Relaxed point defects in Mg2PdO4 (P1)

Each is one defect in a periodic cell, named by the atoms that it adds and removes. Nearby atoms may have rearranged, and its site needn't be the most stable one. Unless it was free, the lattice is the bulk crystal's, which may come from another functional.

One Mg vacancy (Mg31O64Pd16, charge -2), loosely relaxed in r2SCAN:
111
Lattice="-6.005 -5.9519 -8.4009 0.0119 -11.9847 0.0488 -6.0869 5.9639 8.4508" pbc="T T T"
Pd -5.993 -10.47 -8.368
Pd -6.012 -16.415 -8.319
O -6.088 -10.461 -6.383
O -6.053 -16.425 -6.333
Mg -7.492 -8.925 -6.262
Mg -7.475 -14.912 -6.179
O -6.144 -13.437 -6.205
Mg -7.487 -11.964 -6.203
O -6.163 -7.467 -6.229
Mg -7.485 -5.979 -6.249
Mg -4.448 -10.509 -5.279
Mg -4.392 -4.52 -5.27
Mg -6.028 -13.41 -4.184
O -7.587 -8.836 -4.203
Mg -6.04 -7.456 -4.229
O -7.593 -6.087 -4.182
O -4.488 -6.108 -4.151
O -7.561 -14.804 -4.15
Pd -9.032 -13.428 -4.127
O -7.586 -12.061 -4.147
O -4.491 -12.048 -4.086
O -4.498 -14.845 -4.04
O -4.541 -8.908 -4.048
Mg -7.597 -10.419 -3.1
Mg -7.588 -4.438 -3.138
O -3.148 -7.529 -2.152
Mg -4.486 -5.968 -2.165
O -3.109 -1.591 -2.198
O -9.17 -13.475 -2.075
O -5.865 -13.48 -2.07
Mg -4.489 -11.993 -2.081
Pd -4.542 -8.972 -2.069
O -9.181 -7.51 -2.114
O -5.874 -7.498 -2.113
Pd -10.549 -2.983 -2.074
Pd -4.533 -2.977 -2.104
O -5.928 -10.441 -1.952
O -9.166 -4.492 -1.955
O -5.925 -4.463 -1.996
O -3.107 -4.393 -1.976
O -9.209 -10.471 -1.938
O -3.153 -10.442 -1.935
Mg -7.497 -7.535 -1.067
Mg -1.461 -7.497 -1.144
Mg -7.5 -1.535 -1.08
O -10.585 -11.802 0.043
O -4.507 -11.803 0.026
O -10.531 -9.09 0.003
O -4.557 -9.096 -0.006
O -10.55 -5.847 0.003
O -4.534 -5.848 -0.034
Pd -6.039 -4.512 0.045
Pd -3.006 -4.513 0.033
O -1.499 -3.22 -0.022
O -10.555 -3.139 -0.011
O -4.53 -3.139 -0.041
O -7.55 -11.827 0.102
O -1.502 -11.725 0.117
Pd -9.049 -10.489 0.086
Pd -6.043 -10.488 0.09
Pd -2.99 -10.458 0.091
O -7.551 -9.154 0.117
O -1.503 -9.099 0.108
O -7.545 -5.842 0.068
O -1.504 -5.849 0.053
Pd -9.045 -4.513 0.061
O -7.549 -3.169 0.082
Mg -4.58 -7.432 1.248
Mg -10.666 -1.433 1.232
Mg -4.565 -1.437 1.207
Mg -10.622 -7.429 1.278
O -8.918 -10.492 2.049
O -8.933 -4.512 2.031
O -6.116 -4.519 2.027
O -2.883 -4.505 2.014
O -6.122 -10.497 2.066
O -2.879 -10.467 2.064
O -6.191 -7.509 2.202
Mg -7.531 -6.027 2.207
Mg -7.531 -2.988 2.195
O -8.996 -1.524 2.235
O -6.187 -1.522 2.153
O -2.937 -1.499 2.25
Mg -7.543 -0.031 2.22
Mg -7.531 -8.989 2.281
O -8.971 -7.488 2.275
O -2.935 -7.483 2.284
Mg -4.477 -4.548 3.142
Mg -4.508 1.441 3.129
Mg -6.061 -7.461 4.202
O -7.624 -6.1 4.248
O -7.617 -2.916 4.218
Pd -9.085 -1.524 4.23
Mg -6.101 -1.483 4.195
Pd -3.039 -1.5 4.232
O -7.663 -0.209 4.222
O -7.618 -8.81 4.305
Pd -9.082 -7.464 4.271
O -4.52 -6.105 4.336
O -4.519 -0.128 4.289
O -4.496 -8.9 4.389
O -4.534 -2.912 4.364
Mg -7.646 -4.492 5.347
O -5.9 -1.552 6.312
Mg -4.602 -0.011 6.281
Mg -7.558 2.972 6.254
O -5.951 4.333 6.255
Mg -4.648 -6.057 6.352
Pd -4.565 -3.016 6.356
O -5.97 -4.462 6.476
O -5.965 1.568 6.457

One Mg vacancy (Mg31O64Pd16, charge -1, atomic moments summing to 0.9 μB), loosely relaxed in r2SCAN:
111
Lattice="-6.005 -5.9519 -8.4009 0.0119 -11.9847 0.0488 -6.0869 5.9639 8.4508" pbc="T T T"
Pd -5.992 -10.471 -8.362
Pd -6.019 -16.419 -8.318
O -6.085 -10.457 -6.378
O -6.065 -16.427 -6.335
Mg -7.491 -8.922 -6.258
Mg -7.48 -14.912 -6.175
O -6.141 -13.437 -6.201
Mg -7.486 -11.962 -6.198
O -6.159 -7.461 -6.217
Mg -7.493 -5.979 -6.245
Mg -4.445 -10.51 -5.286
Mg -4.416 -4.511 -5.289
Mg -6.03 -13.413 -4.183
O -7.577 -8.834 -4.198
Mg -6.046 -7.449 -4.224
O -7.594 -6.085 -4.175
O -7.562 -14.803 -4.147
Pd -9.034 -13.429 -4.128
O -7.586 -12.062 -4.141
O -4.467 -12.053 -4.089
O -4.489 -8.877 -4.055
O -4.468 -6.101 -4.144
O -4.495 -14.849 -4.036
Mg -7.599 -10.418 -3.098
Mg -7.593 -4.435 -3.135
O -3.131 -7.511 -2.156
O -3.106 -1.595 -2.199
O -9.182 -13.479 -2.08
O -5.858 -13.479 -2.074
Mg -4.48 -11.996 -2.076
Pd -4.528 -8.965 -2.069
O -9.182 -7.511 -2.111
O -5.863 -7.494 -2.119
Mg -4.494 -5.96 -2.144
Pd -4.533 -2.977 -2.1
O -5.911 -10.43 -1.965
O -9.171 -4.487 -1.954
O -5.927 -4.459 -1.992
O -3.102 -4.393 -1.975
O -9.212 -10.469 -1.937
O -3.149 -10.439 -1.933
Mg -7.492 -7.529 -1.073
Mg -1.453 -7.507 -1.11
Mg -7.506 -1.542 -1.109
O -10.587 -11.801 0.042
O -4.513 -11.804 0.027
O -10.534 -9.094 0.005
O -4.56 -9.094 -0.016
O -10.546 -5.843 0.005
O -4.536 -5.842 -0.026
Pd -6.039 -4.503 0.047
Pd -3.004 -4.509 0.039
O -1.497 -3.218 -0.014
O -10.557 -3.139 -0.012
O -4.533 -3.131 -0.036
O -7.551 -11.828 0.073
O -1.507 -11.73 0.118
Pd -9.054 -10.487 0.079
Pd -6.043 -10.484 0.075
Pd -2.991 -10.461 0.095
O -7.553 -9.153 0.106
O -1.507 -9.107 0.116
O -7.544 -5.835 0.068
O -1.506 -5.844 0.058
Pd -9.047 -4.509 0.059
O -7.548 -3.158 0.084
Mg -10.678 -1.437 1.22
Mg -4.57 -1.428 1.22
Mg -10.621 -7.428 1.277
Mg -4.578 -7.432 1.251
O -8.927 -10.49 2.046
O -8.934 -4.513 2.029
O -6.114 -4.505 2.03
O -2.879 -4.502 2.015
O -6.127 -10.506 2.053
O -2.886 -10.469 2.065
Mg -7.561 -0.02 2.14
O -6.192 -7.509 2.208
Mg -7.536 -6.027 2.204
Mg -7.549 -3.002 2.196
O -9.002 -1.52 2.239
O -6.206 -1.517 2.198
Mg -7.533 -8.988 2.259
O -8.97 -7.497 2.277
O -2.933 -7.48 2.285
O -2.942 -1.501 2.258
Mg -4.468 -4.558 3.142
Mg -4.512 1.439 3.131
O -7.654 -0.24 4.149
Mg -6.05 -7.457 4.2
O -7.628 -6.11 4.246
O -7.627 -2.913 4.223
Pd -9.081 -1.51 4.231
Mg -6.055 -1.529 4.225
Pd -3.035 -1.503 4.239
O -7.632 -8.83 4.304
Pd -9.083 -7.477 4.272
O -4.52 -6.107 4.336
O -4.527 -0.136 4.291
O -4.501 -8.903 4.389
O -4.52 -2.928 4.37
Mg -7.644 -4.505 5.353
O -5.961 4.329 6.245
O -5.906 -1.554 6.317
Mg -4.6 -0.011 6.288
Mg -7.557 2.983 6.28
Pd -4.552 2.966 6.326
Mg -4.653 -6.059 6.35
Pd -4.563 -3.019 6.361
O -5.971 -4.462 6.478
O -5.974 1.564 6.46

One Pd vacancy (Mg32O64Pd15, charge -4), loosely relaxed in r2SCAN:
111
Lattice="-6.005 -5.9519 -8.4009 0.0119 -11.9847 0.0488 -6.0869 5.9639 8.4508" pbc="T T T"
O -6.083 -10.463 -6.404
O -6.131 -7.492 -6.263
Mg -7.446 -5.935 -6.294
Mg -7.435 -14.982 -6.241
O -6.123 -13.427 -6.243
Mg -7.489 -11.993 -6.227
Mg -7.493 -8.925 -6.233
O -6.264 -4.466 -5.736
Mg -4.434 -10.521 -5.304
Mg -4.462 -4.531 -5.296
Mg -6.03 -7.429 -4.256
O -7.61 -14.726 -4.18
Mg -6.035 -13.443 -4.235
O -7.578 -12.045 -4.16
O -7.56 -8.853 -4.204
O -7.616 -6.164 -4.169
O -4.475 -12.065 -4.099
O -4.474 -8.88 -4.073
O -4.429 -6.106 -4.119
O -4.451 -14.841 -4.03
Mg -7.489 -4.429 -3.355
Mg -7.609 -10.418 -3.095
O -9.196 -13.492 -2.11
O -5.873 -13.505 -2.102
O -3.124 -13.506 -2.124
Mg -4.528 -11.974 -2.085
Pd -4.521 -8.966 -2.07
O -9.166 -7.491 -2.105
O -5.87 -7.495 -2.127
O -3.122 -7.514 -2.14
Mg -4.526 -5.994 -2.137
Pd -4.525 -2.97 -2.105
O -3.154 -10.451 -1.963
O -5.927 -10.426 -1.975
O -3.141 -4.463 -1.995
O -9.146 -4.444 -2.019
O -5.915 -4.442 -2.022
O -9.183 -10.449 -1.938
Mg -1.44 -7.647 -1.055
Mg -7.507 -7.543 -1.087
Mg -7.537 -1.515 -1.102
Mg -1.469 -1.477 -1.058
O -10.323 -11.976 -0.011
O -4.577 -11.855 -0.014
O -4.57 -9.077 -0.038
O -10.419 -9.043 -0.04
O -10.555 -5.829 -0.013
O -4.528 -5.837 -0.027
O -1.504 -5.84 0.03
Pd -9.043 -4.497 0.021
Pd -6.04 -4.496 0.033
Pd -3.003 -4.506 0.033
O -10.558 -3.133 -0.031
O -4.526 -3.127 -0.037
O -7.529 -11.839 0.087
Pd -9.068 -10.492 0.081
Pd -6.051 -10.484 0.072
Pd -3.016 -10.502 0.084
O -7.535 -9.107 0.115
O -7.541 -5.831 0.052
Pd -12.078 -4.5 0.064
O -7.545 -3.152 0.071
O -1.502 -3.178 0.052
O -1.769 0.013 0.097
O -1.738 -9.047 0.178
Mg -10.612 -7.524 1.209
Mg -4.559 -7.468 1.239
Mg -10.603 -1.366 1.237
Mg -4.555 -1.388 1.234
O -2.948 -10.506 2.046
O -8.93 -4.499 2
O -6.122 -4.505 2.015
O -2.892 -4.511 2.003
O -8.938 -10.49 2.065
O -6.138 -10.492 2.058
Mg -7.538 -8.962 2.198
O -6.18 -7.485 2.211
Mg -7.525 -6.015 2.206
Mg -7.52 -2.978 2.19
O -6.187 -1.508 2.176
Mg -7.546 -0.03 2.163
O -8.979 -7.467 2.292
O -2.937 -7.458 2.284
O -8.97 -1.519 2.283
O -2.934 -1.535 2.266
Mg -4.515 1.435 3.121
Mg -4.5 -4.548 3.171
O -7.605 -8.86 4.24
Mg -6.073 -7.447 4.234
O -7.61 -2.897 4.207
Mg -6.067 -1.52 4.206
Pd -3.048 -1.535 4.245
O -7.613 -0.131 4.241
Pd -9.072 -7.471 4.28
Pd -3.051 -7.446 4.26
O -7.633 -6.092 4.261
O -4.547 -6.093 4.349
O -4.554 -2.932 4.349
Pd -9.063 -1.511 4.264
O -4.53 -0.136 4.288
O -4.537 -8.89 4.378
Mg -7.626 1.526 5.281
Mg -7.593 -4.452 5.365
O -5.925 -4.45 6.293
O -5.921 -1.545 6.324
Mg -4.551 -0.051 6.282
Pd -4.562 2.982 6.312
O -5.946 4.41 6.295
Mg -4.657 -5.965 6.418
Pd -4.585 -3.034 6.374
O -5.95 1.497 6.415

One Pd vacancy (Mg32O64Pd15, charge -3, atomic moments summing to 0.8 μB), loosely relaxed in r2SCAN:
111
Lattice="-6.005 -5.9519 -8.4009 0.0119 -11.9847 0.0488 -6.0869 5.9639 8.4508" pbc="T T T"
Pd -6.001 -10.462 -8.375
O -6.088 -10.464 -6.393
O -6.142 -7.477 -6.26
O -6.13 -13.445 -6.238
Mg -7.486 -11.989 -6.221
Mg -7.493 -8.931 -6.23
O -6.167 -4.463 -6.093
Mg -4.439 -10.521 -5.291
Mg -4.388 -4.524 -5.286
O -7.551 -14.831 -4.207
Mg -6.033 -13.451 -4.229
O -7.575 -12.075 -4.156
O -7.562 -8.836 -4.204
Pd -9.033 -7.452 -4.159
Mg -6.036 -7.432 -4.25
O -7.573 -6.081 -4.203
O -4.48 -12.077 -4.099
O -4.483 -8.871 -4.075
O -4.464 -6.081 -4.124
O -4.473 -14.863 -4.029
Mg -7.595 -4.435 -3.173
Mg -7.605 -10.421 -3.106
O -9.18 -13.52 -2.106
O -3.141 -13.522 -2.126
Mg -4.538 -11.979 -2.085
Pd -4.532 -8.964 -2.075
O -9.149 -7.459 -2.109
O -5.879 -7.492 -2.126
O -3.138 -7.505 -2.144
Mg -4.54 -5.992 -2.131
Pd -4.539 -2.984 -2.097
O -5.897 -1.532 -2.149
O -3.165 -10.451 -1.971
O -5.928 -10.429 -1.979
O -9.187 -4.458 -1.969
O -3.151 -4.467 -1.992
O -5.934 -4.448 -1.994
O -9.173 -10.448 -1.938
Mg -1.446 -7.629 -1.079
Mg -7.504 -7.539 -1.069
Mg -7.532 -1.513 -1.076
Mg -1.476 -1.489 -1.079
O -10.337 -11.95 0.005
O -4.576 -11.856 -0.013
O -4.569 -9.076 -0.04
O -10.421 -9.049 -0.044
O -10.568 -5.827 0.01
O -4.533 -5.835 -0.018
O -1.511 -5.837 0.034
Pd -3.014 -4.505 0.034
O -10.574 -3.129 -0.013
O -4.53 -3.124 -0.037
O -7.523 -11.837 0.093
Pd -9.052 -10.483 0.081
Pd -6.05 -10.477 0.068
Pd -3.019 -10.5 0.061
O -7.526 -9.104 0.117
O -1.72 -9.059 0.133
O -7.548 -5.822 0.077
Pd -9.057 -4.492 0.054
Pd -6.04 -4.493 0.056
O -7.553 -3.156 0.091
O -1.511 -3.177 0.056
O -1.75 0.028 0.061
Mg -10.614 -7.521 1.214
Mg -4.569 -7.462 1.24
Mg -10.61 -1.372 1.234
Mg -4.571 -1.4 1.227
O -2.915 -10.505 2.033
O -8.928 -4.498 2.027
O -6.121 -4.502 2.039
O -2.892 -4.515 2.006
O -8.919 -10.483 2.059
O -6.122 -10.489 2.054
Mg -1.489 -8.976 2.099
Mg -1.501 -0.04 2.055
Mg -7.524 -8.959 2.199
O -6.176 -7.479 2.226
Mg -7.527 -6.017 2.225
Mg -7.526 -2.971 2.206
O -6.189 -1.507 2.185
Mg -7.537 -0.026 2.165
O -8.98 -7.473 2.297
O -2.938 -7.47 2.282
O -8.975 -1.507 2.283
O -2.944 -1.534 2.26
Mg -4.496 1.434 3.106
Mg -4.487 -4.551 3.186
O -7.606 -8.864 4.244
Mg -6.067 -7.46 4.242
O -7.624 -2.875 4.223
Mg -6.066 -1.505 4.208
O -7.622 -0.122 4.243
Pd -9.077 -7.482 4.282
Pd -3.028 -7.495 4.26
O -7.637 -6.107 4.281
O -4.511 -2.896 4.341
Pd -9.075 -1.497 4.261
O -4.516 -0.12 4.294
O -4.528 -8.908 4.39
O -4.49 -6.132 4.351
Mg -7.631 1.527 5.29
Mg -7.599 -4.446 5.369
O -5.889 -4.451 6.23
O -5.915 -1.547 6.319
Mg -4.569 -0.051 6.298
Pd -4.571 2.974 6.329
O -5.938 4.415 6.294
Mg -4.637 -5.971 6.424
Pd -4.56 -3.022 6.363
O -5.964 1.503 6.431

One interstitial O atom (Mg32O65Pd16, charge -2), loosely relaxed in r2SCAN:
113
Lattice="-6.005 -5.9519 -8.4009 0.0119 -11.9847 0.0488 -6.0869 5.9639 8.4508" pbc="T T T"
O -6.068 -16.466 -6.369
O -6.085 -10.45 -6.393
Mg -7.493 -5.991 -6.257
Mg -7.455 -14.929 -6.216
O -6.115 -13.452 -6.231
Mg -7.468 -11.98 -6.227
Mg -7.497 -8.928 -6.25
O -6.142 -7.466 -6.243
Mg -4.447 -10.527 -5.282
Mg -4.446 -4.504 -5.304
O -7.55 -14.826 -4.18
Pd -9.023 -13.45 -4.15
Mg -6.003 -13.437 -4.207
O -7.569 -12.083 -4.159
O -7.575 -8.842 -4.226
Pd -3 -7.456 -4.179
Mg -6.048 -7.447 -4.227
O -7.593 -6.086 -4.194
Pd -2.97 -13.444 -4.083
O -4.462 -12.062 -4.065
O -4.491 -8.87 -4.052
O -4.482 -6.078 -4.118
O -4.484 -2.88 -4.05
Mg -7.581 -10.422 -3.12
Mg -7.59 -4.441 -3.139
O -9.18 -7.537 -2.265
O -9.175 -13.504 -2.095
Mg -4.52 -11.991 -2.071
Pd -4.535 -8.976 -2.061
O -5.897 -7.52 -2.098
O -3.142 -7.512 -2.122
Mg -4.561 -5.988 -2.109
Pd -4.529 -2.976 -2.063
O -5.879 -1.518 -2.12
O -3.159 -1.527 -2.054
O -9.187 -10.473 -1.96
O -5.913 -10.451 -1.967
O -3.143 -10.454 -1.956
O -9.193 -4.455 -1.967
O -3.156 -4.469 -1.979
O -5.93 -4.437 -1.988
Mg -7.572 -7.559 -1.056
Mg -1.441 -7.541 -1.082
Mg -7.508 -1.55 -1.091
Mg -1.472 -1.546 -1.081
O -4.462 -11.863 0.01
O -10.563 -11.843 0.015
Pd 0 -10.524 0.042
O -10.603 -9.185 -0.026
O -4.516 -9.126 -0.008
O -10.626 -5.755 0.005
O -4.524 -5.835 -0.007
O -1.515 -5.838 0.034
Pd -3.012 -4.494 0.042
Pd -0.013 -4.474 0.023
O -10.574 -3.095 -0.024
O -4.464 -3.088 -0.03
O -7.555 -11.855 0.094
O -1.548 -11.863 0.079
Pd -9.045 -10.511 0.069
Pd -6.024 -10.535 0.086
Pd -2.998 -10.509 0.068
O -7.491 -9.241 0.097
O -1.502 -9.158 0.082
O -9.017 -7.474 0.15
O -7.521 -5.761 0.062
Pd -9.06 -4.479 0.06
Pd -6.039 -4.472 0.066
O -7.565 -3.139 0.099
O -1.558 -3.135 0.074
Mg -4.585 -7.435 1.246
Mg -4.565 -1.446 1.209
Mg -10.551 -7.408 1.27
Mg -10.622 -1.425 1.255
O -8.935 -10.501 2.043
O -2.871 -10.489 2.037
O -8.945 -4.492 2.031
O -2.883 -4.518 2.011
O -6.122 -10.504 2.066
O -6.138 -4.507 2.051
Mg -7.568 -8.949 2.195
O -6.202 -7.502 2.198
Mg -7.566 -6.04 2.189
Mg -7.528 -2.983 2.204
O -6.189 -1.505 2.175
O -2.915 -1.499 2.181
Mg -7.532 -0.025 2.189
O -2.922 -7.5 2.266
O -8.981 -1.495 2.287
O -8.997 -7.485 2.463
Mg -4.49 -4.569 3.123
Mg -4.489 1.432 3.103
Mg -6.082 -7.485 4.21
O -7.617 -2.866 4.234
Mg -6.073 -1.484 4.192
Pd -3.046 -1.509 4.176
O -7.597 -8.875 4.265
O -7.602 -6.108 4.297
O -4.506 -6.131 4.309
O -4.542 -2.925 4.328
O -7.634 -0.125 4.256
O -4.523 -0.122 4.285
O -4.514 -8.908 4.382
Mg -7.633 -4.461 5.322
Mg -7.642 1.528 5.303
Mg -4.582 -6.031 6.311
Pd -4.562 -3.028 6.323
O -5.909 -1.561 6.303
Mg -4.551 -0.055 6.313
Pd -4.576 2.977 6.323
O -5.929 4.433 6.293
O -5.962 -4.492 6.447
O -5.963 1.515 6.425

One interstitial O atom (Mg32O65Pd16, charge -1, atomic moments summing to 0.9 μB), loosely relaxed in r2SCAN:
113
Lattice="-6.005 -5.9519 -8.4009 0.0119 -11.9847 0.0488 -6.0869 5.9639 8.4508" pbc="T T T"
O -6.073 -16.473 -6.374
O -6.085 -10.448 -6.395
Mg -7.471 -14.936 -6.214
O -6.145 -13.455 -6.233
Mg -7.481 -11.975 -6.224
Mg -7.495 -8.93 -6.227
O -6.149 -7.467 -6.233
Mg -7.493 -5.994 -6.238
Mg -4.442 -10.519 -5.29
Mg -4.447 -4.517 -5.312
O -7.557 -14.827 -4.182
Mg -6.016 -13.438 -4.215
O -7.578 -12.08 -4.159
O -7.573 -8.837 -4.199
Pd -2.997 -7.458 -4.174
Mg -6.041 -7.448 -4.218
O -7.593 -6.087 -4.173
Pd -2.977 -13.443 -4.128
O -4.463 -12.069 -4.092
O -4.479 -6.079 -4.119
O -4.47 -14.865 -4.024
O -4.487 -8.872 -4.05
Mg -7.588 -10.427 -3.109
Mg -7.593 -4.433 -3.133
O -9.189 -7.533 -2.179
O -9.174 -13.504 -2.1
O -5.862 -13.502 -2.089
Mg -4.521 -11.989 -2.094
Pd -4.528 -8.98 -2.062
O -5.877 -7.517 -2.093
O -3.14 -7.516 -2.116
Mg -4.548 -5.983 -2.114
Pd -4.522 -2.972 -2.085
O -3.139 -1.525 -2.128
O -9.197 -10.477 -1.95
O -5.91 -10.456 -1.968
O -3.145 -10.464 -1.957
O -9.197 -4.451 -1.965
O -3.15 -4.461 -1.982
O -5.922 -4.423 -1.988
Mg -1.447 -7.545 -1.075
Mg -7.503 -1.547 -1.107
Mg -1.464 -1.547 -1.105
Mg -7.515 -7.558 -1.034
O -4.471 -11.871 0.004
O -10.568 -11.849 0.018
Pd -0.01 -10.54 0.042
O -10.632 -9.214 -0.006
O -4.52 -9.143 -0.008
O -4.527 -5.818 -0.009
O -1.51 -5.82 0.033
O -10.638 -5.74 0.009
O -7.488 -5.73 0.048
Pd -3.012 -4.484 0.039
Pd -0.016 -4.463 0.024
O -10.577 -3.094 -0.024
O -4.473 -3.08 -0.039
O -7.55 -11.858 0.095
O -1.538 -11.87 0.08
Pd -9.046 -10.52 0.075
Pd -6.019 -10.548 0.084
Pd -2.998 -10.519 0.066
O -7.477 -9.258 0.093
O -1.502 -9.175 0.081
Pd -9.057 -4.472 0.058
Pd -6.026 -4.45 0.063
O -7.559 -3.132 0.097
O -1.546 -3.13 0.076
O -9.022 -7.476 0.16
Mg -4.585 -7.431 1.242
Mg -4.569 -1.444 1.23
Mg -10.609 -7.405 1.261
Mg -10.627 -1.43 1.267
O -8.929 -10.505 2.046
O -2.874 -10.505 2.034
O -8.935 -4.487 2.028
O -6.125 -4.494 2.045
O -2.883 -4.507 2.008
O -6.113 -10.516 2.064
Mg -7.541 -8.977 2.204
O -6.21 -7.502 2.178
Mg -7.547 -6.019 2.193
Mg -7.528 -2.977 2.21
O -6.19 -1.507 2.185
O -2.928 -1.503 2.239
Mg -7.532 -0.032 2.196
O -2.929 -7.5 2.26
O -8.982 -1.496 2.291
O -8.996 -7.483 2.386
Mg -4.482 -4.557 3.131
Mg -4.483 1.427 3.111
O -7.602 -8.871 4.249
Mg -6.076 -7.483 4.2
Pd -3.024 -7.498 4.247
O -7.615 -2.869 4.239
Mg -6.075 -1.487 4.203
Pd -3.042 -1.508 4.219
O -7.611 -6.116 4.28
O -4.51 -6.128 4.301
O -7.631 -0.128 4.26
O -4.519 -0.124 4.3
O -4.518 -8.908 4.378
O -4.533 -2.919 4.356
Mg -7.64 -4.468 5.316
Mg -7.643 1.53 5.293
O -5.915 -7.55 6.327
Mg -4.58 -6.034 6.304
Pd -4.573 -3.035 6.345
O -5.909 -1.562 6.324
Mg -4.574 -0.035 6.31
Pd -4.575 2.982 6.317
O -5.968 -4.503 6.445
O -5.972 1.53 6.426

One interstitial Mg atom (Mg33O64Pd16, charge +2), loosely relaxed in r2SCAN:
113
Lattice="-6.005 -5.9519 -8.4009 0.0119 -11.9847 0.0488 -6.0869 5.9639 8.4508" pbc="T T T"
O -5.991 -16.394 -6.39
O -5.927 -10.534 -6.438
Mg -7.513 -14.9 -6.221
Mg -4.541 -14.913 -6.197
O -6.003 -13.495 -6.211
Mg -7.501 -11.951 -6.221
Mg -7.439 -8.884 -6.223
O -5.998 -7.302 -6.196
Mg -7.53 -5.945 -6.239
Mg -4.533 -5.67 -5.865
Mg -4.383 -10.192 -5.125
O -7.566 -14.786 -4.209
Pd -3.005 -13.376 -4.158
O -7.591 -12.039 -4.182
O -4.495 -11.962 -4.24
O -7.534 -8.801 -4.213
O -7.607 -6.055 -4.196
O -4.497 -14.737 -4.052
Mg -6.086 -13.388 -4.134
Mg -6.095 -7.386 -4.079
Pd -3.025 -7.408 -4.118
O -4.495 -6.056 -4.009
O -4.55 -8.729 -3.94
Mg -7.564 -4.394 -3.172
Mg -7.6 -10.391 -3.117
O -9.186 -13.506 -2.13
O -5.872 -13.424 -2.094
O -3.152 -13.419 -2.129
Mg -4.551 -11.905 -2.132
O -9.197 -7.513 -2.136
O -3.127 -7.468 -2.079
Mg -4.546 -5.92 -2.059
Pd -4.543 -2.911 -2.108
O -3.171 -10.406 -1.965
Pd -4.546 -8.906 -1.986
O -5.892 -7.447 -1.983
O -9.197 -4.46 -2.036
O -5.929 -4.369 -1.981
O -3.168 -4.391 -1.962
O -9.196 -10.469 -1.948
O -5.934 -10.374 -1.944
Mg -1.477 -1.527 -1.167
Mg -1.412 -7.517 -1.065
Mg -7.511 -1.515 -1.106
Mg -7.56 -7.524 -1.007
O -10.589 -5.803 -0.087
O -10.581 -3.171 -0.147
O -4.54 -11.79 0.02
O -10.591 -9.177 0.01
O -4.533 -9.111 0.037
O -4.521 -5.753 0.023
O -1.515 -5.795 0.045
Pd -9.063 -4.495 -0.03
O -4.53 -3.077 -0.042
O -10.588 -11.861 0.063
O -7.563 -11.816 0.111
O -1.531 -11.831 0.061
Pd -9.078 -10.506 0.06
Pd -6.067 -10.475 0.099
Pd -3.016 -10.482 0.062
O -7.602 -9.164 0.133
O -1.494 -9.162 0.075
O -7.557 -5.785 0.058
Pd -6.055 -4.443 0.057
Pd -3.003 -4.438 0.054
O -7.597 -3.13 0.085
O -1.473 -3.112 0.075
Mg -10.66 -1.663 1.029
Mg -4.597 -7.389 1.258
Mg -4.598 -1.404 1.252
Mg -10.646 -6.276 1.867
O -2.876 -10.475 2.025
O -9.07 -4.576 1.974
O -6.159 -4.471 2.033
O -2.835 -4.452 2.018
O -6.178 -10.485 2.078
O -9.121 -10.425 2.057
Mg -7.552 -8.955 2.224
O -6.244 -7.484 2.162
O -2.906 -7.457 2.229
Mg -7.526 -5.993 2.194
Mg -7.573 -2.968 2.179
O -6.254 -1.505 2.152
O -2.904 -1.489 2.227
Mg -7.548 -0.01 2.192
O -9.122 -7.51 2.288
O -9.163 -1.353 2.298
Mg -4.478 -4.528 3.108
Mg -4.506 1.446 3.091
O -7.651 -8.798 4.247
Pd -3.036 -7.465 4.219
Mg -6.092 -7.44 4.188
O -7.627 -6.059 4.235
O -7.698 -2.874 4.18
Mg -6.106 -1.501 4.174
Pd -3.038 -1.492 4.217
O -7.641 -0.117 4.24
O -4.532 -0.14 4.239
O -4.532 -8.869 4.317
O -4.52 -6.101 4.271
O -4.521 -2.908 4.355
Mg -7.733 1.559 5.235
Mg -7.639 -4.433 5.32
Mg -4.602 -0.042 6.235
Pd -4.585 2.974 6.235
O -5.906 -7.542 6.307
Mg -4.578 -6.023 6.275
Pd -4.573 -3.016 6.338
O -5.928 -1.572 6.265
O -5.966 -4.492 6.437
O -6.007 1.526 6.36
Pd -6.095 1.469 8.391
Pd -6.1 -4.55 8.458
